Relaxed crystal structures

BaNb2O3(PO4)2 (R-3c), relaxed in HSE06:
{"group": "R-3c", "cell": {"a": 5.14, "c": 59.108}, "sites": [["Ba", "6b", 0, 0, 0], ["Nb", "12c", 0, 0, 0.0656], ["P", "12c", 0, 0, 0.2011], ["O", "12c", 0, 0, 0.1757], ["O", "18e", 0.4039, 0, 0.25], ["O", "36f", 0.0136, 0.4495, 0.3767]]}

RaNb2O3(PO4)2 (R-3c), relaxed in HSE06:
{"group": "R-3c", "cell": {"a": 5.159, "c": 60.37}, "sites": [["Ra", "6b", 0, 0, 0], ["Nb", "12c", 0, 0, 0.0659], ["P", "12c", 0, 0, 0.2024], ["O", "12c", 0, 0, 0.1774], ["O", "18e", 0.4082, 0, 0.25], ["O", "36f", 0.0146, 0.4507, 0.3777]]}

BaTa2O3(PO4)2 (R-3c), relaxed in HSE06:
{"group": "R-3c", "cell": {"a": 5.137, "c": 59.33}, "sites": [["Ba", "6b", 0, 0, 0], ["Ta", "12c", 0, 0, 0.0655], ["P", "12c", 0, 0, 0.2012], ["O", "12c", 0, 0, 0.1758], ["O", "18e", 0.4013, 0, 0.25], ["O", "36f", 0.0132, 0.4493, 0.3766]]}

SrNb2O3(PO4)2 (R-3c), relaxed in HSE06:
{"group": "R-3c", "cell": {"a": 5.123, "c": 56.423}, "sites": [["Sr", "6b", 0, 0, 0], ["Nb", "12c", 0, 0, 0.0647], ["P", "12c", 0, 0, 0.1983], ["O", "12c", 0, 0, 0.1718], ["O", "18e", 0.4006, 0, 0.25], ["O", "36f", 0.0116, 0.4535, 0.3744]]}

BaNb2O3(AsO4)2 (R-3c), relaxed in HSE06:
{"group": "R-3c", "cell": {"a": 5.309, "c": 58.933}, "sites": [["Ba", "6b", 0, 0, 0], ["Nb", "12c", 0, 0, 0.0661], ["As", "12c", 0, 0, 0.2008], ["O", "12c", 0, 0, 0.1728], ["O", "18e", 0.4165, 0, 0.25], ["O", "36f", -0.005, 0.4302, 0.3768]]}
